Relaxed structures from a DFT study of SiC (P63mc); 4H polytype, in biaxial tension in (10-10)

They can include metastable forms, forms that only their symmetry keeps from distorting, and reference structures, such as a clean host or a free molecule. Many lattices were held, and may come from another functional.

The crystal (SiC), relaxed in r2SCAN with its biaxial tensile strain held at 0.8% and its other strains free:
{"group": "Cmc2_1", "cell": {"a": 3.101, "b": 5.316, "c": 10.154}, "sites": [["C", "4a", 0, 0, 0.1872], ["C", "4a", 0, 0.3347, 0.9378], ["Si", "4a", 0, 0.0005, 0], ["Si", "4a", 0, 0.3342, 0.75]]}

The crystal (SiC), relaxed in r2SCAN with its biaxial tensile strain held at 2% and its other strains free:
{"group": "Cmc2_1", "cell": {"a": 3.138, "b": 5.299, "c": 10.275}, "sites": [["C", "4a", 0, 0, 0.3129], ["C", "4a", 0, 0.3371, 0.5623], ["Si", "4a", 0, 0.0017, 0.4999], ["Si", "4a", 0, 0.3353, 0.7499]]}

The crystal (SiC), relaxed in r2SCAN with its biaxial tensile strain held at 4% and its other strains free:
{"group": "Cmc2_1", "cell": {"a": 3.2, "b": 5.273, "c": 10.476}, "sites": [["C", "4a", 0, 0, 0.187], ["C", "4a", 0, 0.3402, 0.9377], ["Si", "4a", 0, 0.003, 0.0002], ["Si", "4a", 0, 0.3369, 0.7501]]}

The crystal (SiC), relaxed in r2SCAN with its biaxial tensile strain held at 6% and its other strains free:
{"group": "Cmc2_1", "cell": {"a": 3.261, "b": 5.25, "c": 10.678}, "sites": [["C", "4a", 0, 0.0001, 0.1869], ["C", "4a", 0, 0.3429, 0.9378], ["Si", "4a", 0, 0.0045, 0.0001], ["Si", "4a", 0, 0.3382, 0.7502]]}

The crystal (SiC), relaxed in r2SCAN with its biaxial tensile strain held at 8% and its other strains free:
{"group": "Cmc2_1", "cell": {"a": 3.323, "b": 5.23, "c": 10.879}, "sites": [["C", "4a", 0, 0.0001, 0.1871], ["C", "4a", 0, 0.345, 0.9379], ["Si", "4a", 0, 0.0056, 0], ["Si", "4a", 0, 0.3391, 0.7499]]}

The crystal (SiC), relaxed in r2SCAN with its biaxial tensile strain held at 10% and its other strains free:
{"group": "Cmc2_1", "cell": {"a": 3.384, "b": 5.212, "c": 11.081}, "sites": [["C", "4a", 0, 0.0012, 0.1874], ["C", "4a", 0, 0.3468, 0.9382], ["Si", "4a", 0, 0.0065, 0.9999], ["Si", "4a", 0, 0.3387, 0.7495]]}

The crystal (SiC), relaxed in r2SCAN with its biaxial tensile strain held at 12% and its other strains free:
{"group": "Cmc2_1", "cell": {"a": 3.446, "b": 5.195, "c": 11.282}, "sites": [["C", "4a", 0, 0.0021, 0.3122], ["C", "4a", 0, 0.3484, 0.5612], ["Si", "4a", 0, 0.0075, 0.5005], ["Si", "4a", 0, 0.3384, 0.751]]}

The crystal (SiC), relaxed in r2SCAN with its biaxial tensile strain held at 14% and its other strains free:
{"group": "Cmc2_1", "cell": {"a": 3.507, "b": 5.178, "c": 11.484}, "sites": [["C", "4a", 0, 0.0014, 0.1882], ["C", "4a", 0, 0.3499, 0.9393], ["Si", "4a", 0, 0.0084, 0.9991], ["Si", "4a", 0, 0.3396, 0.7485]]}

The crystal (SiC), relaxed in r2SCAN with its biaxial tensile strain held at 16% and its other strains free:
{"group": "Cmc2_1", "cell": {"a": 3.569, "b": 5.164, "c": 11.685}, "sites": [["C", "4a", 0, 0.0009, 0.3112], ["C", "4a", 0, 0.3509, 0.5599], ["Si", "4a", 0, 0.0092, 0.5015], ["Si", "4a", 0, 0.3404, 0.7524]]}

The crystal (SiC), relaxed in r2SCAN with its biaxial tensile strain held at 20% and its other strains free:
{"group": "Cmc2_1", "cell": {"a": 3.692, "b": 5.13, "c": 12.088}, "sites": [["C", "4a", 0, 0.0023, 0.1905], ["C", "4a", 0, 0.3554, 0.943], ["Si", "4a", 0, 0.0119, 0.9966], ["Si", "4a", 0, 0.3405, 0.7448]]}

The crystal (SiC), relaxed in r2SCAN with its biaxial tensile strain held at 22% and its other strains free:
{"group": "Cmc2_1", "cell": {"a": 3.753, "b": 5.107, "c": 12.29}, "sites": [["C", "4a", 0, 0.003, 0.1915], ["C", "4a", 0, 0.3594, 0.9451], ["Si", "4a", 0, 0.0144, 0.9955], ["Si", "4a", 0, 0.3414, 0.7429]]}

The crystal (SiC), relaxed in r2SCAN with its biaxial tensile strain held at 18% and its other strains free:
{"group": "Cmc2_1", "cell": {"a": 3.63, "b": 5.147, "c": 11.887}, "sites": [["C", "4a", 0, 0.0018, 0.1894], ["C", "4a", 0, 0.3535, 0.9419], ["Si", "4a", 0, 0.0108, 0.9977], ["Si", "4a", 0, 0.3404, 0.746]]}

The crystal (SiC), relaxed in r2SCAN with its biaxial tensile strain held at 24% and its other strains free:
{"group": "Cmc2_1", "cell": {"a": 3.815, "b": 5.079, "c": 12.491}, "sites": [["C", "4a", 0, 0.0035, 0.1921], ["C", "4a", 0, 0.3652, 0.9483], ["Si", "4a", 0, 0.018, 0.9947], ["Si", "4a", 0, 0.3427, 0.7399]]}

The crystal (SiC), relaxed in PBEsol with its biaxial tensile strain held at 0.8% and its other strains free:
{"group": "Cmc2_1", "cell": {"a": 3.104, "b": 5.32, "c": 10.162}, "sites": [["C", "4a", 0, 0, 0.3128], ["C", "4a", 0, 0.3349, 0.5622], ["Si", "4a", 0, 0.0006, 0.5], ["Si", "4a", 0, 0.3343, 0.75]]}

The crystal (SiC), relaxed in PBEsol with its biaxial tensile strain held at 2% and its other strains free:
{"group": "Cmc2_1", "cell": {"a": 3.141, "b": 5.3, "c": 10.283}, "sites": [["C", "4a", 0, 0.0001, 0.313], ["C", "4a", 0, 0.3375, 0.5623], ["Si", "4a", 0, 0.0018, 0.4998], ["Si", "4a", 0, 0.3356, 0.7498]]}

The crystal (SiC), relaxed in PBEsol with its biaxial tensile strain held at 4% and its other strains free:
{"group": "Cmc2_1", "cell": {"a": 3.203, "b": 5.27, "c": 10.485}, "sites": [["C", "4a", 0, 0.0001, 0.1869], ["C", "4a", 0, 0.341, 0.9375], ["Si", "4a", 0, 0.0033, 0.0004], ["Si", "4a", 0, 0.3374, 0.7502]]}

The crystal (SiC), relaxed in PBEsol with its biaxial tensile strain held at 6% and its other strains free:
{"group": "Cmc2_1", "cell": {"a": 3.264, "b": 5.243, "c": 10.687}, "sites": [["C", "4a", 0, 0.0003, 0.1869], ["C", "4a", 0, 0.344, 0.9375], ["Si", "4a", 0, 0.0047, 0.0004], ["Si", "4a", 0, 0.3388, 0.7502]]}

The crystal (SiC), relaxed in PBEsol with its biaxial tensile strain held at 8% and its other strains free:
{"group": "Cmc2_1", "cell": {"a": 3.326, "b": 5.22, "c": 10.888}, "sites": [["C", "4a", 0, 0.0004, 0.187], ["C", "4a", 0, 0.3463, 0.9376], ["Si", "4a", 0, 0.0058, 0.0004], ["Si", "4a", 0, 0.3399, 0.75]]}

The crystal (SiC), relaxed in PBEsol with its biaxial tensile strain held at 10% and its other strains free:
{"group": "Cmc2_1", "cell": {"a": 3.388, "b": 5.199, "c": 11.09}, "sites": [["C", "4a", 0, 0.0007, 0.1872], ["C", "4a", 0, 0.3483, 0.938], ["Si", "4a", 0, 0.0067, 0.0001], ["Si", "4a", 0, 0.3406, 0.7498]]}

The crystal (SiC), relaxed in PBEsol with its biaxial tensile strain held at 12% and its other strains free:
{"group": "Cmc2_1", "cell": {"a": 3.449, "b": 5.179, "c": 11.291}, "sites": [["C", "4a", 0, 0.0008, 0.1875], ["C", "4a", 0, 0.35, 0.9384], ["Si", "4a", 0, 0.0076, 0.9998], ["Si", "4a", 0, 0.3412, 0.7493]]}

The crystal (SiC), relaxed in PBEsol with its biaxial tensile strain held at 14% and its other strains free:
{"group": "Cmc2_1", "cell": {"a": 3.511, "b": 5.16, "c": 11.493}, "sites": [["C", "4a", 0, 0.0012, 0.188], ["C", "4a", 0, 0.3517, 0.9391], ["Si", "4a", 0, 0.0085, 0.9993], ["Si", "4a", 0, 0.3415, 0.7487]]}

The crystal (SiC), relaxed in PBEsol with its biaxial tensile strain held at 16% and its other strains free:
{"group": "Cmc2_1", "cell": {"a": 3.572, "b": 5.142, "c": 11.695}, "sites": [["C", "4a", 0, 0.0013, 0.1886], ["C", "4a", 0, 0.3534, 0.9399], ["Si", "4a", 0, 0.0095, 0.9987], ["Si", "4a", 0, 0.3422, 0.7478]]}

The crystal (SiC), relaxed in PBEsol with its biaxial tensile strain held at 20% and its other strains free:
{"group": "Cmc2_1", "cell": {"a": 3.696, "b": 5.101, "c": 12.098}, "sites": [["C", "4a", 0, 0.002, 0.1901], ["C", "4a", 0, 0.3583, 0.9426], ["Si", "4a", 0, 0.0123, 0.997], ["Si", "4a", 0, 0.3436, 0.7453]]}

The crystal (SiC), relaxed in PBEsol with its biaxial tensile strain held at 22% and its other strains free:
{"group": "Cmc2_1", "cell": {"a": 3.757, "b": 5.077, "c": 12.3}, "sites": [["C", "4a", 0, 0.0033, 0.1909], ["C", "4a", 0, 0.3624, 0.9446], ["Si", "4a", 0, 0.0145, 0.9961], ["Si", "4a", 0, 0.3438, 0.7433]]}

The crystal (SiC), relaxed in PBEsol with its biaxial tensile strain held at 18% and its other strains free:
{"group": "Cmc2_1", "cell": {"a": 3.634, "b": 5.122, "c": 11.896}, "sites": [["C", "4a", 0, 0.0019, 0.311], ["C", "4a", 0, 0.3561, 0.5585], ["Si", "4a", 0, 0.0111, 0.5019], ["Si", "4a", 0, 0.3426, 0.7536]]}

The crystal (SiC), relaxed in RPBE with its biaxial tensile strain held at 0.8% and its other strains free:
{"group": "Cmc2_1", "cell": {"a": 3.132, "b": 5.37, "c": 10.254}, "sites": [["C", "4a", 0, 0, 0.1872], ["C", "4a", 0, 0.3348, 0.9378], ["Si", "4a", 0, 0.0006, 0], ["Si", "4a", 0, 0.3341, 0.75]]}

The crystal (SiC), relaxed in RPBE with its biaxial tensile strain held at 2% and its other strains free:
{"group": "Cmc2_1", "cell": {"a": 3.17, "b": 5.352, "c": 10.376}, "sites": [["C", "4a", 0, 0.0001, 0.1871], ["C", "4a", 0, 0.3371, 0.9377], ["Si", "4a", 0, 0.0017, 0.0001], ["Si", "4a", 0, 0.3353, 0.7501]]}

The crystal (SiC), relaxed in RPBE with its biaxial tensile strain held at 4% and its other strains free:
{"group": "Cmc2_1", "cell": {"a": 3.232, "b": 5.327, "c": 10.579}, "sites": [["C", "4a", 0, 0.0001, 0.187], ["C", "4a", 0, 0.3402, 0.9376], ["Si", "4a", 0, 0.0032, 0.0003], ["Si", "4a", 0, 0.3367, 0.7501]]}

The crystal (SiC), relaxed in RPBE with its biaxial tensile strain held at 6% and its other strains free:
{"group": "Cmc2_1", "cell": {"a": 3.294, "b": 5.302, "c": 10.783}, "sites": [["C", "4a", 0, 0.0004, 0.187], ["C", "4a", 0, 0.3428, 0.9377], ["Si", "4a", 0, 0.0044, 0.0003], ["Si", "4a", 0, 0.3379, 0.7501]]}

The crystal (SiC), relaxed in RPBE with its biaxial tensile strain held at 8% and its other strains free:
{"group": "Cmc2_1", "cell": {"a": 3.356, "b": 5.284, "c": 10.986}, "sites": [["C", "4a", 0, 0.0004, 0.1873], ["C", "4a", 0, 0.3448, 0.9378], ["Si", "4a", 0, 0.0055, 0.0002], ["Si", "4a", 0, 0.3386, 0.7497]]}

The crystal (SiC), relaxed in RPBE with its biaxial tensile strain held at 10% and its other strains free:
{"group": "Cmc2_1", "cell": {"a": 3.418, "b": 5.264, "c": 11.19}, "sites": [["C", "4a", 0, 0.0009, 0.1874], ["C", "4a", 0, 0.3464, 0.9382], ["Si", "4a", 0, 0.0063, 0.9999], ["Si", "4a", 0, 0.339, 0.7495]]}

The crystal (SiC), relaxed in RPBE with its biaxial tensile strain held at 12% and its other strains free:
{"group": "Cmc2_1", "cell": {"a": 3.48, "b": 5.248, "c": 11.393}, "sites": [["C", "4a", 0, 0.0009, 0.1878], ["C", "4a", 0, 0.3478, 0.9387], ["Si", "4a", 0, 0.0071, 0.9995], ["Si", "4a", 0, 0.3395, 0.749]]}

The crystal (SiC), relaxed in RPBE with its biaxial tensile strain held at 14% and its other strains free:
{"group": "Cmc2_1", "cell": {"a": 3.543, "b": 5.233, "c": 11.597}, "sites": [["C", "4a", 0, 0.0017, 0.1883], ["C", "4a", 0, 0.3492, 0.9394], ["Si", "4a", 0, 0.008, 0.999], ["Si", "4a", 0, 0.339, 0.7483]]}

The crystal (SiC), relaxed in RPBE with its biaxial tensile strain held at 16% and its other strains free:
{"group": "Cmc2_1", "cell": {"a": 3.605, "b": 5.217, "c": 11.8}, "sites": [["C", "4a", 0, 0.001, 0.1889], ["C", "4a", 0, 0.3506, 0.9403], ["Si", "4a", 0, 0.009, 0.9983], ["Si", "4a", 0, 0.3402, 0.7475]]}

The crystal (SiC), relaxed in RPBE with its biaxial tensile strain held at 20% and its other strains free:
{"group": "Cmc2_1", "cell": {"a": 3.729, "b": 5.183, "c": 12.207}, "sites": [["C", "4a", 0, 0.0013, 0.1904], ["C", "4a", 0, 0.3548, 0.943], ["Si", "4a", 0, 0.0117, 0.9967], ["Si", "4a", 0, 0.3414, 0.7449]]}

The crystal (SiC), relaxed in RPBE with its biaxial tensile strain held at 22% and its other strains free:
{"group": "Cmc2_1", "cell": {"a": 3.791, "b": 5.164, "c": 12.41}, "sites": [["C", "4a", 0, 0.0045, 0.1912], ["C", "4a", 0, 0.3584, 0.9449], ["Si", "4a", 0, 0.0137, 0.9959], ["Si", "4a", 0, 0.3392, 0.743]]}

The crystal (SiC), relaxed in RPBE with its biaxial tensile strain held at 18% and its other strains free:
{"group": "Cmc2_1", "cell": {"a": 3.667, "b": 5.201, "c": 12.004}, "sites": [["C", "4a", 0, 0.0022, 0.1893], ["C", "4a", 0, 0.3529, 0.9418], ["Si", "4a", 0, 0.0105, 0.9978], ["Si", "4a", 0, 0.3397, 0.7461]]}
